Relaxed structures from a DFT study of interstitial H near the interface of pseudomorphic Si0.5Ge0.5 on Si(001)

They can include metastable forms and reference structures, such as a clean host or a free molecule. Learned potentials proposed many of the starting structures, and made any amorphous part.

A periodic cell (Ge60HSi180, net moment 1 μB), relaxed in r2SCAN:
241
Lattice="12.174 0 0 0 12.174 0 0 0 33.1968" pbc="T T T"
Ge 7.906 0.602 0.699
Si 11.587 1.825 0.686
Si 3.041 3.031 0.741
Si 6.67 4.273 0.681
Ge 10.341 5.477 0.677
Ge 1.829 6.678 0.726
Si 5.461 7.971 0.696
Ge 9.114 9.168 0.709
Ge 0.625 10.318 0.708
Si 4.264 11.579 0.734
Ge 0.022 0.028 2.118
Si 3.649 1.216 2.119
Ge 7.246 2.46 2.114
Ge 10.993 3.637 2.109
Si 2.41 4.826 2.121
Ge 6.069 6.118 2.061
Ge 9.78 7.324 2.135
Si 1.222 8.505 2.132
Si 4.888 9.77 2.102
Si 8.478 10.969 2.131
Si 1.859 0.624 3.519
Si 5.441 1.802 3.522
Ge 9.122 3.051 3.524
Si 0.622 4.271 3.529
Ge 4.225 5.487 3.507
Ge 7.892 6.741 3.53
Si 11.627 7.889 3.523
Ge 3.052 9.159 3.512
Si 6.678 10.374 3.512
Ge 10.315 11.564 3.51
Si 6.076 0.009 4.902
Ge 1.219 2.439 4.946
Ge 4.857 3.631 4.946
Si 0.018 6.08 4.895
Si 3.641 7.319 4.906
Si 7.28 8.578 4.898
Ge 10.981 9.709 4.911
Si 2.461 11.013 4.907
Ge 9.722 1.22 4.988
Ge 8.488 4.884 4.963
Si 7.848 0.627 6.323
Ge 10.382 5.492 6.342
Ge 1.841 6.679 6.318
Ge 5.469 7.923 6.288
Ge 9.108 9.105 6.329
Ge 0.638 10.424 6.328
Si 4.261 11.61 6.277
Si 11.569 1.827 6.372
Si 3.032 3.068 6.364
Si 6.681 4.233 6.353
Ge 3.653 1.228 7.743
Si 7.266 2.425 7.71
Si 10.98 3.642 7.717
Si 2.458 4.865 7.745
Ge 6.079 6.074 7.746
Ge 1.201 8.545 7.748
Ge 4.845 9.797 7.705
Ge 8.533 11.006 7.733
Si -0.001 0.042 7.771
Si 9.71 7.291 7.755
Si 1.81 0.62 9.143
Si 5.492 1.87 9.131
Ge 9.127 3.025 9.076
Ge 0.616 4.256 9.141
Si 4.245 5.469 9.137
Si 7.915 6.705 9.123
Si 10.379 11.555 9.132
Ge 11.518 7.908 9.172
Ge 3.038 9.179 9.193
Ge 6.681 10.386 9.164
Ge 9.745 1.189 10.543
Si 1.249 2.422 10.532
Si 4.85 3.66 10.498
Ge 8.511 4.879 10.516
Si 10.907 9.756 10.542
Ge 6.076 0.088 10.603
Si 0.031 6.088 10.555
Ge 3.653 7.282 10.58
Ge 7.305 8.512 10.567
Si 2.408 11.036 10.559
Si 3.043 3.089 11.862
Ge 6.663 4.231 11.95
Ge 10.373 5.494 11.938
Ge 0.575 10.368 11.919
Si 7.943 0.622 11.992
Ge 11.61 1.812 11.964
Si 1.813 6.655 11.962
Si 5.479 7.911 11.964
Si 9.123 9.187 11.954
Ge 4.177 11.706 12.018
Si 2.44 4.849 13.323
Ge 1.211 8.498 13.331
Ge 4.865 9.769 13.34
Si 7.369 2.428 13.361
Ge 10.971 3.661 13.405
Ge 6.056 6.097 13.406
Ge 9.693 7.341 13.357
Si 8.548 10.981 13.353
Si 12.133 12.137 13.371
Si 3.562 1.545 13.567
H 3.16 2.782 14.455
Si 0.664 4.246 14.741
Ge 1.77 0.538 14.772
Ge 5.589 1.81 14.808
Si 9.122 3.059 14.775
Si 4.224 5.417 14.771
Si 7.915 6.654 14.782
Ge 11.547 7.934 14.795
Ge 3.067 9.049 14.786
Ge 6.734 10.356 14.765
Si 10.345 11.546 14.754
Ge 9.728 1.209 16.16
Ge 1.201 2.428 16.193
Si 4.902 3.651 16.172
Si 8.522 4.855 16.163
Ge 0.024 6.046 16.176
Si 3.664 7.217 16.181
Ge 7.321 8.476 16.187
Si 10.943 9.771 16.182
Ge 2.44 10.901 16.214
Si 6.112 12.143 16.208
Si 3.087 3.03 17.541
Si 6.703 4.271 17.546
Si 10.332 5.447 17.548
Si 7.904 0.588 17.575
Si 11.544 1.826 17.589
Si 1.854 6.678 17.572
Si 5.458 7.876 17.558
Si 9.156 9.131 17.568
Si 0.574 10.331 17.579
Si 4.29 11.557 17.569
Si 3.665 1.212 18.92
Si 7.302 2.435 18.911
Si 10.936 3.645 18.938
Si 2.453 4.844 18.918
Si 6.098 6.077 18.93
Si 9.754 7.288 18.91
Si 1.213 8.503 18.923
Si 4.871 9.717 18.914
Si 8.527 10.944 18.933
Si 12.168 12.169 18.93
Si 1.832 0.601 20.275
Si 5.485 1.822 20.282
Si 9.117 3.034 20.292
Si 0.613 4.247 20.273
Si 4.27 5.463 20.285
Si 7.924 6.693 20.28
Si 11.57 7.887 20.286
Si 3.042 9.124 20.277
Si 6.697 10.327 20.282
Si 10.349 11.555 20.294
Si 9.736 1.208 21.649
Si 1.218 2.424 21.638
Si 4.875 3.642 21.649
Si 8.52 4.865 21.646
Si 0.008 6.068 21.645
Si 3.655 7.295 21.637
Si 7.311 8.511 21.647
Si 10.96 9.722 21.642
Si 2.437 10.95 21.639
Si 6.09 12.162 21.636
Si 7.911 0.597 23.005
Si 11.566 1.819 23.002
Si 3.043 3.037 23.001
Si 6.697 4.257 23.009
Si 10.351 5.467 23.003
Si 1.831 6.688 23.002
Si 5.48 7.904 23
Si 9.135 9.121 23.007
Si 0.61 10.34 23
Si 4.263 11.56 22.998
Si 3.652 1.212 24.36
Si 7.306 2.427 24.363
Si 10.958 3.644 24.366
Si 2.437 4.863 24.363
Si 6.087 6.082 24.367
Si 9.743 7.295 24.365
Si 1.218 8.516 24.361
Si 4.871 9.733 24.358
Si 8.523 10.948 24.366
Si -0.001 12.167 24.362
Si 1.826 0.607 25.72
Si 5.478 1.822 25.72
Si 9.132 3.036 25.725
Si 0.609 4.261 25.724
Si 4.261 5.472 25.725
Si 7.915 6.689 25.725
Si 11.567 7.911 25.725
Si 3.045 9.127 25.718
Si 6.695 10.341 25.722
Si 10.348 11.562 25.726
Si 9.74 1.213 27.089
Si 1.219 2.436 27.082
Si 4.872 3.646 27.084
Si 8.522 4.862 27.086
Si 0 6.087 27.087
Si 3.649 7.301 27.079
Si 7.304 8.516 27.084
Si 10.956 9.737 27.087
Si 2.436 10.956 27.077
Si 6.086 12.169 27.079
Si 7.908 0.606 28.443
Si 11.57 1.827 28.445
Si 3.045 3.045 28.443
Si 6.696 4.254 28.447
Si 10.347 5.476 28.446
Si 1.826 6.7 28.446
Si 5.475 7.906 28.438
Si 9.126 9.131 28.447
Si 0.612 10.353 28.439
Si 4.259 11.565 28.439
Si 0.012 0.004 29.804
Si 3.65 1.218 29.802
Si 7.299 2.427 29.811
Si 10.96 3.651 29.807
Si 2.439 4.874 29.804
Si 6.079 6.081 29.802
Si 9.73 7.302 29.804
Si 1.218 8.532 29.802
Si 4.868 9.734 29.791
Si 8.518 10.961 29.807
Si 1.836 0.609 31.176
Si 5.464 1.83 31.172
Si 9.13 3.039 31.163
Si 0.619 4.257 31.163
Si 4.259 5.482 31.176
Si 7.898 6.697 31.164
Si 11.56 7.921 31.152
Si 3.048 9.136 31.162
Si 6.683 10.351 31.157
Si 10.355 11.576 31.155
Si 9.766 1.225 32.525
Si 1.235 2.439 32.539
Si 4.845 3.651 32.544
Si 8.484 4.857 32.511
Si 0.005 6.095 32.493
Si 3.666 7.322 32.528
Si 7.277 8.526 32.518
Si 10.954 9.75 32.504
Si 2.471 10.961 32.534
Si 6.055 12.167 32.52

A periodic cell (Ge60HSi180, net moment 1 μB), relaxed in r2SCAN:
241
Lattice="12.174 0 0 0 12.174 0 0 0 33.1968" pbc="T T T"
Ge 7.907 0.596 0.699
Si 11.587 1.82 0.685
Si 3.042 3.024 0.739
Si 6.672 4.267 0.681
Ge 10.343 5.473 0.677
Ge 1.831 6.673 0.725
Si 5.463 7.965 0.698
Ge 9.115 9.164 0.711
Ge 0.625 10.313 0.709
Si 4.265 11.574 0.734
Ge 0.019 0.022 2.118
Si 3.647 1.208 2.117
Ge 7.244 2.452 2.113
Ge 10.991 3.629 2.107
Si 2.409 4.818 2.118
Ge 6.069 6.109 2.059
Ge 9.78 7.318 2.136
Si 1.221 8.499 2.13
Si 4.887 9.763 2.102
Si 8.475 10.962 2.132
Si 1.856 0.616 3.518
Si 5.438 1.792 3.519
Ge 9.119 3.041 3.522
Si 0.62 4.259 3.523
Ge 4.223 5.477 3.502
Ge 7.892 6.729 3.528
Si 11.628 7.881 3.521
Ge 3.049 9.152 3.51
Si 6.675 10.363 3.512
Ge 10.312 11.558 3.511
Ge 1.214 2.428 4.942
Ge 4.851 3.619 4.941
Si 0.014 6.065 4.888
Si 3.635 7.307 4.897
Si 7.276 8.563 4.894
Ge 10.983 9.701 4.905
Si 2.457 11.004 4.905
Si 6.07 12.172 4.899
Ge 9.715 1.211 4.99
Ge 8.485 4.87 4.96
Si 7.838 0.616 6.322
Si 6.673 4.22 6.348
Ge 10.38 5.473 6.338
Ge 1.834 6.661 6.308
Ge 5.46 7.907 6.28
Ge 9.111 9.09 6.317
Ge 0.635 10.419 6.329
Si 4.256 11.598 6.275
Si 11.565 1.816 6.37
Si 3.026 3.056 6.361
Ge 3.645 1.216 7.738
Si 7.248 2.413 7.708
Si 10.977 3.626 7.718
Si 2.45 4.85 7.741
Ge 6.061 6.055 7.737
Si 9.703 7.273 7.743
Ge 1.192 8.524 7.729
Ge 4.841 9.777 7.693
Ge 8.535 10.987 7.714
Si 12.169 0.037 7.777
Si 1.808 0.618 9.15
Si 5.471 1.864 9.137
Ge 9.113 3.015 9.066
Ge 0.614 4.239 9.147
Si 4.232 5.444 9.141
Si 7.896 6.699 9.101
Ge 6.687 10.368 9.142
Si 10.366 11.546 9.127
Ge 11.511 7.892 9.158
Ge 3.025 9.152 9.169
Ge 9.721 1.18 10.533
Si 4.822 3.641 10.525
Ge 8.479 4.875 10.484
Si 0.021 6.077 10.547
Si 10.892 9.737 10.521
Si 2.392 10.996 10.524
Ge 6.096 0.062 10.565
Si 1.249 2.414 10.555
Ge 3.648 7.263 10.57
Ge 7.298 8.495 10.553
Ge 11.588 1.802 11.947
Si 3.036 3.047 11.94
Ge 6.652 4.222 11.944
Ge 10.33 5.506 11.896
Si 9.111 9.181 11.942
Ge 0.562 10.338 11.892
Ge 4.205 11.603 11.941
Si 7.923 0.619 11.997
Si 1.81 6.637 11.955
Si 5.477 7.883 11.958
Si 3.641 1.266 13.336
Ge 10.903 3.667 13.348
Si 2.433 4.845 13.346
Ge 9.682 7.341 13.348
Ge 1.21 8.485 13.327
Ge 4.877 9.727 13.329
Si 8.544 10.977 13.342
Si 12.123 12.116 13.333
Si 7.316 2.423 13.365
Ge 6.049 6.078 13.401
Ge 1.808 0.536 14.66
Si 0.571 4.326 14.675
Si 10.341 11.547 14.742
Ge 5.469 1.826 14.769
Si 9.086 3.064 14.765
Si 4.205 5.456 14.787
Si 7.903 6.666 14.778
Ge 11.535 7.945 14.788
Ge 3.055 9.079 14.782
Ge 6.723 10.377 14.758
Ge 0.848 2.347 15.896
Ge 9.668 1.198 16.14
Si 4.938 3.698 16.164
Si 8.542 4.876 16.154
Ge 0.02 6.076 16.191
Si 3.663 7.258 16.189
Ge 7.316 8.496 16.183
Si 10.935 9.781 16.175
Ge 2.431 10.946 16.204
Si 6.064 12.171 16.185
H 2.166 2.741 16.872
Si 6.736 4.287 17.541
Si 7.854 0.591 17.567
Si 11.468 1.803 17.582
Si 10.337 5.467 17.552
Si 1.862 6.701 17.575
Si 5.463 7.897 17.564
Si 9.152 9.142 17.565
Si 0.571 10.347 17.564
Si 4.283 11.566 17.571
Si 3.385 3.153 17.803
Si 0.003 0.002 18.924
Si 7.308 2.445 18.912
Si 10.953 3.661 18.926
Si 6.101 6.09 18.926
Si 9.756 7.305 18.915
Si 1.22 8.527 18.922
Si 4.875 9.732 18.923
Si 8.519 10.957 18.925
Si 3.721 1.187 18.99
Si 2.471 4.926 18.994
Si 1.833 0.618 20.285
Si 5.527 1.827 20.328
Si 9.134 3.042 20.287
Si 0.615 4.257 20.286
Si 4.299 5.508 20.33
Si 7.928 6.704 20.28
Si 11.576 7.906 20.285
Si 3.046 9.141 20.284
Si 6.703 10.341 20.29
Si 10.348 11.572 20.286
Si 8.53 4.874 21.644
Si 0.012 6.086 21.649
Si 10.965 9.74 21.64
Si 2.444 10.965 21.647
Si 9.746 1.22 21.651
Si 1.228 2.439 21.65
Si 4.886 3.659 21.668
Si 3.671 7.333 21.671
Si 7.317 8.523 21.653
Si 6.121 12.165 21.671
Si 7.937 0.603 23.028
Si 11.574 1.829 23.008
Si 3.054 3.049 23.013
Si 6.712 4.268 23.019
Si 10.358 5.479 23.006
Si 1.838 6.701 23.01
Si 5.497 7.929 23.025
Si 9.144 9.133 23.01
Si 0.616 10.352 23.004
Si 4.274 11.572 23.009
Si 0.008 0.002 24.368
Si 3.662 1.222 24.368
Si 7.319 2.436 24.374
Si 10.966 3.655 24.369
Si 2.443 4.874 24.37
Si 6.098 6.093 24.375
Si 9.75 7.305 24.369
Si 1.223 8.527 24.366
Si 4.883 9.752 24.375
Si 8.541 10.953 24.381
Si 1.835 0.614 25.725
Si 5.488 1.829 25.727
Si 9.143 3.044 25.733
Si 0.616 4.268 25.729
Si 4.27 5.479 25.729
Si 7.925 6.698 25.732
Si 11.573 7.918 25.731
Si 3.051 9.135 25.723
Si 6.707 10.354 25.735
Si 10.362 11.566 25.738
Si 6.095 0.005 27.09
Si 9.749 1.219 27.095
Si 1.225 2.441 27.086
Si 4.878 3.653 27.089
Si 8.53 4.869 27.092
Si 0.006 6.092 27.092
Si 3.655 7.307 27.084
Si 7.311 8.523 27.09
Si 10.965 9.74 27.096
Si 2.442 10.961 27.083
Si 11.577 1.83 28.449
Si 3.051 3.048 28.447
Si 1.832 6.702 28.449
Si 5.481 7.909 28.442
Si 0.62 10.354 28.446
Si 4.266 11.568 28.444
Si 7.916 0.612 28.45
Si 6.702 4.258 28.451
Si 10.354 5.48 28.451
Si 9.133 9.134 28.453
Si 0.016 0.005 29.808
Si 3.654 1.219 29.805
Si 7.304 2.431 29.816
Si 10.964 3.652 29.811
Si 2.443 4.875 29.807
Si 6.084 6.083 29.805
Si 9.734 7.304 29.809
Si 1.223 8.532 29.807
Si 4.872 9.736 29.794
Si 8.522 10.963 29.811
Si 1.84 0.607 31.178
Si 5.469 1.829 31.174
Si 9.135 3.039 31.166
Si 0.623 4.256 31.165
Si 4.263 5.48 31.178
Si 7.902 6.697 31.167
Si 11.564 7.92 31.155
Si 3.053 9.134 31.165
Si 6.687 10.35 31.159
Si 10.358 11.575 31.157
Si 9.766 1.222 32.526
Si 1.236 2.435 32.539
Si 4.846 3.648 32.545
Si 8.487 4.856 32.513
Si 0.007 6.092 32.495
Si 3.668 7.318 32.529
Si 7.278 8.524 32.52
Si 10.955 9.747 32.505
Si 2.472 10.958 32.536
Si 6.056 12.164 32.521

A periodic cell (Ge60HSi180, net moment 1 μB), relaxed in r2SCAN:
241
Lattice="12.174 0 0 0 12.174 0 0 0 33.1968" pbc="T T T"
Ge 7.91 0.594 0.701
Si 11.59 1.816 0.683
Si 3.045 3.021 0.739
Si 6.675 4.264 0.68
Ge 10.346 5.47 0.676
Ge 1.835 6.67 0.724
Si 5.467 7.963 0.696
Ge 9.118 9.161 0.71
Ge 0.628 10.31 0.709
Si 4.269 11.571 0.735
Ge 0.026 0.019 2.118
Si 3.654 1.206 2.118
Ge 7.251 2.451 2.115
Ge 10.995 3.625 2.104
Si 2.415 4.815 2.117
Ge 6.076 6.106 2.059
Ge 9.787 7.315 2.134
Si 1.23 8.495 2.129
Si 4.896 9.759 2.101
Si 8.482 10.959 2.132
Si 1.865 0.609 3.517
Si 5.447 1.787 3.521
Ge 9.128 3.038 3.523
Si 0.626 4.251 3.519
Ge 4.232 5.469 3.501
Ge 7.902 6.724 3.527
Si 11.638 7.875 3.518
Ge 3.062 9.142 3.508
Si 6.685 10.358 3.514
Ge 10.321 11.552 3.51
Ge 1.226 2.422 4.94
Ge 4.865 3.614 4.943
Si 0.023 6.056 4.882
Si 3.65 7.297 4.899
Si 7.29 8.556 4.895
Ge 10.996 9.695 4.903
Si 2.474 10.995 4.899
Si 6.084 12.166 4.901
Ge 9.727 1.207 4.988
Ge 8.499 4.868 4.964
Si 7.855 0.608 6.325
Ge 10.397 5.471 6.343
Ge 1.845 6.643 6.299
Ge 5.478 7.894 6.284
Ge 9.127 9.08 6.317
Ge 0.655 10.405 6.321
Si 4.27 11.587 6.274
Si 11.579 1.809 6.367
Si 3.039 3.047 6.36
Si 6.689 4.213 6.351
Ge 3.661 1.206 7.736
Si 7.269 2.407 7.711
Si 10.996 3.619 7.719
Si 2.466 4.84 7.74
Ge 6.086 6.044 7.747
Ge 1.201 8.501 7.717
Ge 4.856 9.765 7.69
Ge 8.557 10.976 7.713
Si 0.022 0.026 7.763
Si 9.724 7.271 7.753
Si 1.824 0.61 9.148
Si 5.49 1.851 9.133
Ge 9.136 3.007 9.068
Ge 0.633 4.23 9.15
Si 4.25 5.433 9.141
Si 7.925 6.685 9.116
Ge 3.033 9.121 9.149
Ge 6.706 10.353 9.135
Si 10.404 11.526 9.111
Ge 11.533 7.89 9.173
Ge 9.772 1.16 10.507
Si 4.842 3.628 10.52
Ge 8.522 4.862 10.507
Si 10.923 9.742 10.541
Si 2.391 10.962 10.492
Ge 6.116 0.047 10.556
Si 1.271 2.408 10.562
Si 0.041 6.066 10.556
Ge 3.664 7.25 10.571
Ge 7.317 8.487 10.558
Si 3.062 3.048 11.945
Ge 6.669 4.214 11.939
Ge 10.375 5.484 11.937
Si 9.133 9.171 11.946
Ge 0.591 10.358 11.924
Ge 4.208 11.547 11.893
Si 7.978 0.585 11.954
Ge 11.61 1.8 11.959
Si 1.827 6.63 11.961
Si 5.494 7.866 11.959
Si 3.611 1.195 13.272
Si 7.415 2.4 13.292
Ge 1.221 8.481 13.332
Ge 4.889 9.71 13.327
Si 8.573 10.968 13.343
Ge 10.96 3.648 13.401
Si 2.434 4.838 13.361
Ge 6.068 6.063 13.406
Ge 9.7 7.333 13.355
Si 12.169 12.151 13.377
Ge 5.613 1.464 14.478
Ge 1.83 0.629 14.743
Ge 6.754 10.329 14.75
Si 10.366 11.552 14.746
Si 9.107 3.053 14.779
Si 0.631 4.283 14.756
Si 4.192 5.523 14.78
Si 7.919 6.647 14.779
Ge 11.544 7.949 14.796
Ge 3.055 9.105 14.785
H 5.181 2.758 15.491
Ge 9.735 1.211 16.152
Ge 1.218 2.483 16.185
Si 8.516 4.858 16.16
Ge 0.006 6.077 16.192
Si 3.642 7.294 16.201
Ge 7.328 8.465 16.192
Si 10.945 9.787 16.182
Ge 2.434 10.968 16.198
Si 6.113 12.102 16.201
Si 4.761 3.972 16.416
Si 7.894 0.617 17.559
Si 11.555 1.842 17.573
Si 3.01 3.09 17.643
Si 6.724 4.332 17.602
Si 10.316 5.466 17.559
Si 1.838 6.713 17.587
Si 5.455 7.91 17.57
Si 9.155 9.149 17.568
Si 0.576 10.367 17.57
Si 4.279 11.587 17.571
Si 12.166 0.019 18.93
Si 3.663 1.234 18.934
Si 7.29 2.45 18.914
Si 10.937 3.662 18.934
Si 9.745 7.312 18.92
Si 1.206 8.542 18.927
Si 4.869 9.751 18.923
Si 8.513 10.969 18.923
Si 2.408 4.906 18.982
Si 6.094 6.13 18.965
Si 1.824 0.625 20.285
Si 5.479 1.848 20.296
Si 9.113 3.055 20.289
Si 0.576 4.284 20.314
Si 4.262 5.496 20.308
Si 7.924 6.734 20.307
Si 11.562 7.92 20.291
Si 3.037 9.151 20.283
Si 6.693 10.358 20.288
Si 10.337 11.584 20.287
Si 6.086 0.013 21.646
Si 1.209 2.448 21.649
Si 8.516 4.887 21.65
Si 10.948 9.753 21.643
Si 2.43 10.974 21.648
Si 9.727 1.232 21.651
Si 4.867 3.668 21.662
Si 12.157 6.107 21.67
Si 3.648 7.327 21.654
Si 7.308 8.549 21.666
Si 7.907 0.62 23.013
Si 11.558 1.838 23.008
Si 3.036 3.056 23.009
Si 6.695 4.277 23.015
Si 10.334 5.493 23.021
Si 1.822 6.712 23.013
Si 5.476 7.931 23.013
Si 9.132 9.152 23.02
Si 0.601 10.362 23.004
Si 4.258 11.581 23.006
Si 12.167 0.012 24.369
Si 3.648 1.23 24.367
Si 7.303 2.447 24.371
Si 10.952 3.664 24.372
Si 2.431 4.883 24.369
Si 6.083 6.102 24.372
Si 9.73 7.319 24.378
Si 1.21 8.537 24.369
Si 4.866 9.755 24.369
Si 8.52 10.973 24.378
Si 1.822 0.621 25.725
Si 5.475 1.836 25.726
Si 9.129 3.051 25.732
Si 0.605 4.274 25.73
Si 4.258 5.487 25.729
Si 7.908 6.707 25.736
Si 11.561 7.926 25.733
Si 3.039 9.143 25.725
Si 6.692 10.358 25.73
Si 10.346 11.578 25.736
Si 6.083 0.01 27.086
Si 9.739 1.228 27.096
Si 1.217 2.448 27.087
Si 4.869 3.659 27.088
Si 8.519 4.875 27.091
Si 12.171 6.099 27.092
Si 3.645 7.314 27.083
Si 7.298 8.531 27.092
Si 10.952 9.75 27.093
Si 2.432 10.969 27.083
Si 7.907 0.614 28.448
Si 11.569 1.835 28.45
Si 3.044 3.052 28.446
Si 10.346 5.483 28.45
Si 1.825 6.707 28.449
Si 5.471 7.914 28.443
Si 0.61 10.36 28.444
Si 4.257 11.573 28.443
Si 6.695 4.261 28.451
Si 9.124 9.138 28.451
Si 0.011 0.009 29.808
Si 3.65 1.223 29.805
Si 7.298 2.433 29.814
Si 10.96 3.657 29.811
Si 2.439 4.879 29.807
Si 6.079 6.087 29.805
Si 9.73 7.308 29.807
Si 1.217 8.537 29.806
Si 4.866 9.74 29.795
Si 8.517 10.966 29.811
Si 1.837 0.608 31.178
Si 5.466 1.829 31.174
Si 9.132 3.039 31.165
Si 0.621 4.258 31.165
Si 4.261 5.482 31.177
Si 7.899 6.697 31.165
Si 11.561 7.921 31.154
Si 3.049 9.136 31.165
Si 6.684 10.351 31.159
Si 10.355 11.575 31.157
Si 9.767 1.221 32.525
Si 1.237 2.436 32.539
Si 4.847 3.648 32.544
Si 8.487 4.856 32.511
Si 0.008 6.092 32.494
Si 3.669 7.319 32.528
Si 7.28 8.524 32.518
Si 10.956 9.748 32.505
Si 2.473 10.959 32.536
Si 6.057 12.165 32.522
